Relaxed structures from a DFT study of the step Cl* + H* → HCl(g) (at two bonded surface atoms (Si-Cl and Ge-H)) on otherwise H-covered Si(110)

They can include metastable forms, forms that only their symmetry keeps from distorting, and reference structures, such as a clean host or a free molecule. Many lattices were held, and may come from another functional. Learned potentials proposed many of the starting structures, and made any amorphous part.

A slab (1 Cl, 1 Ge, 23 H and 59 Si atoms), relaxed in r2SCAN+rVV10 with the first 24 atoms held:
84
Lattice="11.5311 0 0 0 10.8716 0 0 0 21" pbc="T T F"
H 0 0.499 4.75
H 3.844 0.499 4.75
H 7.687 0.499 4.75
H 1.922 3.578 4.75
H 5.766 3.578 4.75
H 9.609 3.578 4.75
H 0 5.934 4.75
H 3.844 5.934 4.75
H 7.687 5.934 4.75
H 1.922 9.014 4.75
H 5.766 9.014 4.75
H 9.609 9.014 4.75
Si 0 1.359 5.967
Si 3.844 1.359 5.967
Si 7.687 1.359 5.967
Si 1.922 2.718 5.967
Si 5.766 2.718 5.967
Si 9.609 2.718 5.967
Si 0 6.795 5.967
Si 3.844 6.795 5.967
Si 7.687 6.795 5.967
Si 1.922 8.154 5.967
Si 5.766 8.154 5.967
Si 9.609 8.154 5.967
Si 0.001 0 7.877
Si 3.844 0 7.877
Si 7.686 -0.001 7.877
Si 1.923 4.077 7.878
Si 5.765 4.078 7.881
Si 9.608 4.077 7.876
Si 0 5.431 7.875
Si 3.844 5.435 7.879
Si 7.688 5.434 7.878
Si 1.922 9.513 7.877
Si 5.765 9.513 7.879
Si 9.609 9.515 7.876
Si 0 1.368 9.789
Si 3.844 1.36 9.794
Si 7.687 1.362 9.792
Si 1.923 2.721 9.798
Si 5.765 2.719 9.802
Si 9.608 2.721 9.795
Si 3.844 6.79 9.8
Si 7.689 6.793 9.796
Si 11.528 6.791 9.788
Si 1.918 8.146 9.788
Si 5.766 8.147 9.792
Si 9.611 8.152 9.788
Si 0.002 0.013 11.704
Si 1.918 4.081 11.717
Si 5.769 4.089 11.722
Si 9.608 4.078 11.716
Si 3.839 5.44 11.729
Si 7.693 5.445 11.725
Si 11.528 5.441 11.712
Si 1.911 9.512 11.696
Si 5.767 9.5 11.711
Si 9.618 9.52 11.697
Si 3.842 10.846 11.689
Si 7.688 10.861 11.698
Si 7.708 1.344 13.612
Ge 3.83 1.351 13.637
Si 11.525 1.369 13.622
Si 1.894 2.731 13.634
Si 5.794 2.679 13.603
Si 9.607 2.71 13.624
Si 3.831 6.822 13.631
Si 7.703 6.825 13.628
Si 11.529 6.816 13.616
Si 5.766 8.145 13.631
Si 1.914 8.163 13.61
Si 9.617 8.169 13.608
H 7.685 0.483 14.833
H 11.527 0.492 14.832
H 1.895 3.6 14.848
H 9.597 3.575 14.841
H 11.526 5.949 14.832
H 1.906 9.042 14.818
H 5.767 9.032 14.834
H 9.624 9.046 14.818
H 3.85 0.458 14.892
H 3.788 5.969 14.852
H 7.753 5.974 14.85
Cl 5.812 3.809 15.358

A slab (1 Cl, 1 Ge, 23 H and 59 Si atoms), relaxed in rev-vdW-DF2 with the first 24 atoms held:
84
Lattice="11.5311 0 0 0 10.8716 0 0 0 21" pbc="T T F"
H 0 0.499 4.75
H 3.844 0.499 4.75
H 7.687 0.499 4.75
H 1.922 3.578 4.75
H 5.766 3.578 4.75
H 9.609 3.578 4.75
H 0 5.934 4.75
H 3.844 5.934 4.75
H 7.687 5.934 4.75
H 1.922 9.014 4.75
H 5.766 9.014 4.75
H 9.609 9.014 4.75
Si 0 1.359 5.967
Si 3.844 1.359 5.967
Si 7.687 1.359 5.967
Si 1.922 2.718 5.967
Si 5.766 2.718 5.967
Si 9.609 2.718 5.967
Si 0 6.795 5.967
Si 3.844 6.795 5.967
Si 7.687 6.795 5.967
Si 1.922 8.154 5.967
Si 5.766 8.154 5.967
Si 9.609 8.154 5.967
Si 0.001 0.003 7.891
Si 3.844 0.003 7.891
Si 7.686 0.003 7.89
Si 1.924 4.074 7.892
Si 5.765 4.075 7.894
Si 9.607 4.074 7.89
Si -0.001 5.434 7.888
Si 3.844 5.438 7.893
Si 7.687 5.438 7.892
Si 1.922 9.51 7.891
Si 5.765 9.509 7.893
Si 9.609 9.512 7.889
Si 0 1.367 9.814
Si 3.844 1.358 9.82
Si 7.686 1.361 9.817
Si 1.924 2.724 9.824
Si 5.765 2.722 9.829
Si 9.607 2.724 9.821
Si 3.844 6.787 9.827
Si 7.689 6.79 9.823
Si 11.528 6.788 9.814
Si 1.918 8.147 9.813
Si 5.766 8.148 9.818
Si 9.61 8.153 9.813
Si 0 0.017 11.741
Si 1.908 9.507 11.733
Si 5.767 9.495 11.749
Si 9.618 9.516 11.733
Si 3.84 10.847 11.725
Si 7.687 10.864 11.733
Si 1.918 4.078 11.755
Si 5.768 4.087 11.763
Si 9.608 4.075 11.754
Si 3.839 5.445 11.77
Si 11.528 5.445 11.751
Si 7.694 5.45 11.766
Ge 3.826 1.34 13.697
Si 7.709 1.335 13.667
Si 11.523 1.364 13.677
Si 1.89 2.736 13.691
Si 5.794 2.675 13.655
Si 9.607 2.714 13.679
Si 3.83 6.819 13.689
Si 7.705 6.822 13.686
Si 11.528 6.812 13.672
Si 1.913 8.168 13.666
Si 5.766 8.15 13.689
Si 9.617 8.176 13.664
H 7.687 0.455 14.89
H 11.525 0.468 14.889
H 1.89 3.625 14.906
H 9.597 3.598 14.899
H 3.785 5.946 14.912
H 11.524 5.924 14.89
H 7.758 5.952 14.909
H 1.903 9.068 14.875
H 5.767 9.057 14.892
H 9.626 9.073 14.875
H 3.846 0.428 14.955
Cl 5.814 3.819 15.424

A slab (1 Cl, 1 Ge, 23 H and 59 Si atoms), relaxed in PBEsol with the first 24 atoms held:
84
Lattice="11.5311 0 0 0 10.8716 0 0 0 21" pbc="T T F"
H 0 0.499 4.75
H 3.844 0.499 4.75
H 7.687 0.499 4.75
H 1.922 3.578 4.75
H 5.766 3.578 4.75
H 9.609 3.578 4.75
H 0 5.934 4.75
H 3.844 5.934 4.75
H 7.687 5.934 4.75
H 1.922 9.014 4.75
H 5.766 9.014 4.75
H 9.609 9.014 4.75
Si 0 1.359 5.967
Si 3.844 1.359 5.967
Si 7.687 1.359 5.967
Si 1.922 2.718 5.967
Si 5.766 2.718 5.967
Si 9.609 2.718 5.967
Si 0 6.795 5.967
Si 3.844 6.795 5.967
Si 7.687 6.795 5.967
Si 1.922 8.154 5.967
Si 5.766 8.154 5.967
Si 9.609 8.154 5.967
Si 0.001 0 7.878
Si 3.844 0 7.878
Si 7.686 0 7.878
Si 1.923 4.077 7.879
Si 5.765 4.078 7.882
Si 9.608 4.077 7.877
Si -0.001 5.431 7.876
Si 3.843 5.435 7.88
Si 7.688 5.435 7.879
Si 1.922 9.513 7.878
Si 5.765 9.512 7.88
Si 9.609 9.514 7.877
Si 0 1.367 9.791
Si 3.844 1.36 9.796
Si 7.687 1.362 9.794
Si 1.923 2.721 9.8
Si 5.765 2.719 9.804
Si 9.608 2.721 9.797
Si 3.844 6.79 9.802
Si 7.689 6.793 9.798
Si 11.528 6.791 9.79
Si 1.918 8.146 9.79
Si 5.766 8.147 9.794
Si 9.61 8.152 9.79
Si 0.001 0.012 11.707
Si 1.918 4.081 11.719
Si 5.768 4.09 11.725
Si 9.609 4.078 11.718
Si 3.839 5.441 11.731
Si 7.693 5.446 11.727
Si 11.528 5.442 11.715
Si 1.911 9.511 11.7
Si 5.767 9.5 11.713
Si 9.618 9.519 11.701
Si 3.842 10.848 11.693
Si 7.687 10.862 11.7
Ge 3.829 1.349 13.644
Si 7.708 1.344 13.617
Si 11.524 1.368 13.625
Si 1.893 2.729 13.637
Si 5.793 2.681 13.609
Si 9.608 2.711 13.627
Si 3.833 6.82 13.635
Si 7.701 6.823 13.632
Si 11.53 6.816 13.62
Si 5.766 8.146 13.632
Si 1.915 8.162 13.615
Si 9.616 8.167 13.614
H 7.687 0.472 14.847
H 11.526 0.482 14.845
H 11.526 5.937 14.846
H 5.766 9.042 14.845
H 1.907 9.052 14.833
H 9.624 9.055 14.833
H 3.847 0.448 14.902
H 1.892 3.608 14.861
H 9.599 3.585 14.855
H 3.8 5.952 14.864
H 7.74 5.956 14.861
Cl 5.811 3.821 15.364

A slab (1 Ge, 22 H and 59 Si atoms), relaxed in r2SCAN+rVV10 with the first 24 atoms held:
82
Lattice="11.5311 0 0 0 10.8716 0 0 0 20" pbc="T T F"
H 0 0.499 4.75
H 3.844 0.499 4.75
H 7.687 0.499 4.75
H 1.922 3.578 4.75
H 5.766 3.578 4.75
H 9.609 3.578 4.75
H 0 5.934 4.75
H 3.844 5.934 4.75
H 7.687 5.934 4.75
H 1.922 9.014 4.75
H 5.766 9.014 4.75
H 9.609 9.014 4.75
Si 0 1.359 5.967
Si 3.844 1.359 5.967
Si 7.687 1.359 5.967
Si 1.922 2.718 5.967
Si 5.766 2.718 5.967
Si 9.609 2.718 5.967
Si 0 6.795 5.967
Si 3.844 6.795 5.967
Si 7.687 6.795 5.967
Si 1.922 8.154 5.967
Si 5.766 8.154 5.967
Si 9.609 8.154 5.967
Si 3.841 0.001 7.886
Si 1.924 4.071 7.88
Si 5.766 4.087 7.871
Si 9.615 4.08 7.879
Si 0.01 5.438 7.882
Si 3.838 5.436 7.878
Si 7.691 5.435 7.878
Si 1.921 9.515 7.881
Si 5.761 9.513 7.879
Si 9.608 9.51 7.879
Si 7.685 10.866 7.871
Si 11.529 10.869 7.878
Si 3.843 1.349 9.819
Si 0.003 1.353 9.797
Si 7.689 1.356 9.785
Si 1.923 2.714 9.8
Si 5.759 2.707 9.777
Si 9.613 2.712 9.79
Si 0.009 6.798 9.804
Si 3.832 6.799 9.793
Si 7.678 6.789 9.798
Si 5.757 8.149 9.793
Si 9.61 8.138 9.789
Si 1.928 8.18 9.816
Si 0.009 0.005 11.725
Si 1.904 4.054 11.728
Si 5.731 4.097 11.707
Si 9.599 4.071 11.706
Si 3.805 5.44 11.709
Si 7.683 5.423 11.717
Si 11.527 5.429 11.717
Si 5.767 9.503 11.713
Si 9.64 9.49 11.705
Si 1.958 9.552 11.746
Si 7.707 10.823 11.667
Si 3.904 0.061 11.792
Si 5.55 2.339 13.226
Si 7.632 1.34 13.562
Si 11.497 1.387 13.624
Si 1.926 2.679 13.626
Si 9.552 2.7 13.606
Si 0.007 6.801 13.621
Si 3.843 6.804 13.621
Si 7.686 6.795 13.621
Si 5.769 8.139 13.624
Si 9.612 8.134 13.621
Si 1.926 8.153 13.636
Ge 3.739 1.103 14.071
H 7.566 0.475 14.777
H 11.486 0.503 14.831
H 1.846 3.589 14.812
H 9.516 3.562 14.826
H 0.015 5.934 14.838
H 3.853 5.912 14.822
H 7.683 5.913 14.829
H 5.776 9.005 14.84
H 9.601 9.015 14.828
H 1.912 8.997 14.869

A slab (1 Ge, 22 H and 59 Si atoms), relaxed in rev-vdW-DF2 with the first 24 atoms held:
82
Lattice="11.5311 0 0 0 10.8716 0 0 0 20" pbc="T T F"
H 0 0.499 4.75
H 3.844 0.499 4.75
H 7.687 0.499 4.75
H 1.922 3.578 4.75
H 5.766 3.578 4.75
H 9.609 3.578 4.75
H 0 5.934 4.75
H 3.844 5.934 4.75
H 7.687 5.934 4.75
H 1.922 9.014 4.75
H 5.766 9.014 4.75
H 9.609 9.014 4.75
Si 0 1.359 5.967
Si 3.844 1.359 5.967
Si 7.687 1.359 5.967
Si 1.922 2.718 5.967
Si 5.766 2.718 5.967
Si 9.609 2.718 5.967
Si 0 6.795 5.967
Si 3.844 6.795 5.967
Si 7.687 6.795 5.967
Si 1.922 8.154 5.967
Si 5.766 8.154 5.967
Si 9.609 8.154 5.967
Si 3.841 0.004 7.9
Si 11.529 0 7.892
Si 1.924 4.068 7.894
Si 5.767 4.084 7.882
Si 9.615 4.077 7.893
Si 0.011 5.442 7.897
Si 3.838 5.439 7.891
Si 7.691 5.438 7.891
Si 1.921 9.511 7.894
Si 5.761 9.51 7.893
Si 9.607 9.506 7.893
Si 7.685 10.869 7.885
Si 3.843 1.347 9.846
Si 0.003 1.35 9.823
Si 7.688 1.354 9.81
Si 1.923 2.716 9.825
Si 5.758 2.71 9.797
Si 9.612 2.714 9.815
Si 0.011 6.797 9.832
Si 3.831 6.795 9.819
Si 7.675 6.785 9.825
Si 9.609 8.138 9.815
Si 1.93 8.184 9.843
Si 5.755 8.151 9.819
Si 5.728 4.084 11.742
Si 9.599 4.068 11.742
Si 3.804 5.44 11.745
Si 9.641 9.485 11.743
Si 7.708 10.826 11.704
Si 0.008 0.01 11.764
Si 3.907 0.075 11.838
Si 1.905 4.045 11.768
Si 7.679 5.423 11.755
Si 11.529 5.431 11.755
Si 5.765 9.502 11.75
Si 1.962 9.553 11.785
Si 5.537 2.332 13.29
Si 7.631 1.337 13.617
Si 11.496 1.384 13.68
Si 1.932 2.677 13.684
Si 9.55 2.706 13.659
Si 0.007 6.797 13.676
Si 3.843 6.795 13.675
Si 7.685 6.787 13.675
Si 5.769 8.141 13.677
Si 9.61 8.136 13.676
Si 1.927 8.156 13.689
Ge 3.732 1.07 14.176
H 7.576 0.448 14.833
H 11.479 0.479 14.886
H 1.838 3.613 14.867
H 9.513 3.588 14.881
H 0.016 5.911 14.895
H 3.853 5.885 14.878
H 7.681 5.887 14.886
H 1.915 9.018 14.924
H 5.774 9.026 14.896
H 9.599 9.037 14.885

A slab (1 Ge, 22 H and 59 Si atoms), relaxed in PBEsol with the first 24 atoms held:
82
Lattice="11.5311 0 0 0 10.8716 0 0 0 20" pbc="T T F"
H 0 0.499 4.75
H 3.844 0.499 4.75
H 7.687 0.499 4.75
H 1.922 3.578 4.75
H 5.766 3.578 4.75
H 9.609 3.578 4.75
H 0 5.934 4.75
H 3.844 5.934 4.75
H 7.687 5.934 4.75
H 1.922 9.014 4.75
H 5.766 9.014 4.75
H 9.609 9.014 4.75
Si 0 1.359 5.967
Si 3.844 1.359 5.967
Si 7.687 1.359 5.967
Si 1.922 2.718 5.967
Si 5.766 2.718 5.967
Si 9.609 2.718 5.967
Si 0 6.795 5.967
Si 3.844 6.795 5.967
Si 7.687 6.795 5.967
Si 1.922 8.154 5.967
Si 5.766 8.154 5.967
Si 9.609 8.154 5.967
Si 3.84 0.001 7.886
Si 1.925 4.071 7.88
Si 5.768 4.088 7.87
Si 9.616 4.08 7.879
Si 0.011 5.439 7.883
Si 3.839 5.436 7.878
Si 7.692 5.436 7.878
Si 1.919 9.514 7.88
Si 5.76 9.512 7.879
Si 9.607 9.507 7.881
Si 7.685 10.867 7.872
Si 11.528 10.869 7.878
Si 0.003 1.354 9.796
Si 3.844 1.352 9.817
Si 7.688 1.357 9.785
Si 1.923 2.715 9.8
Si 5.759 2.709 9.774
Si 9.613 2.713 9.79
Si 0.011 6.797 9.808
Si 3.829 6.798 9.793
Si 7.674 6.785 9.802
Si 5.754 8.147 9.793
Si 9.609 8.133 9.79
Si 1.928 8.184 9.818
Si 0.01 0.008 11.725
Si 1.903 4.047 11.733
Si 5.723 4.089 11.708
Si 9.598 4.07 11.708
Si 3.8 5.44 11.71
Si 7.678 5.418 11.723
Si 11.528 5.427 11.722
Si 5.765 9.504 11.71
Si 9.644 9.489 11.702
Si 1.967 9.564 11.743
Si 7.709 10.818 11.663
Si 3.914 0.079 11.797
Si 5.518 2.307 13.205
Si 7.616 1.338 13.554
Si 11.49 1.388 13.625
Si 1.932 2.663 13.626
Si 9.54 2.695 13.606
Si 0.012 6.809 13.621
Si 3.842 6.807 13.62
Si 7.687 6.797 13.622
Si 5.769 8.142 13.623
Si 9.613 8.136 13.62
Si 1.93 8.164 13.631
Ge 3.724 1.066 14.1
H 7.549 0.462 14.779
H 11.479 0.49 14.839
H 1.85 3.583 14.823
H 9.498 3.564 14.837
H 3.844 5.912 14.836
H 7.688 5.913 14.845
H 5.772 9.021 14.847
H 9.601 9.026 14.838
H 0.028 5.938 14.853
H 1.921 9.017 14.874
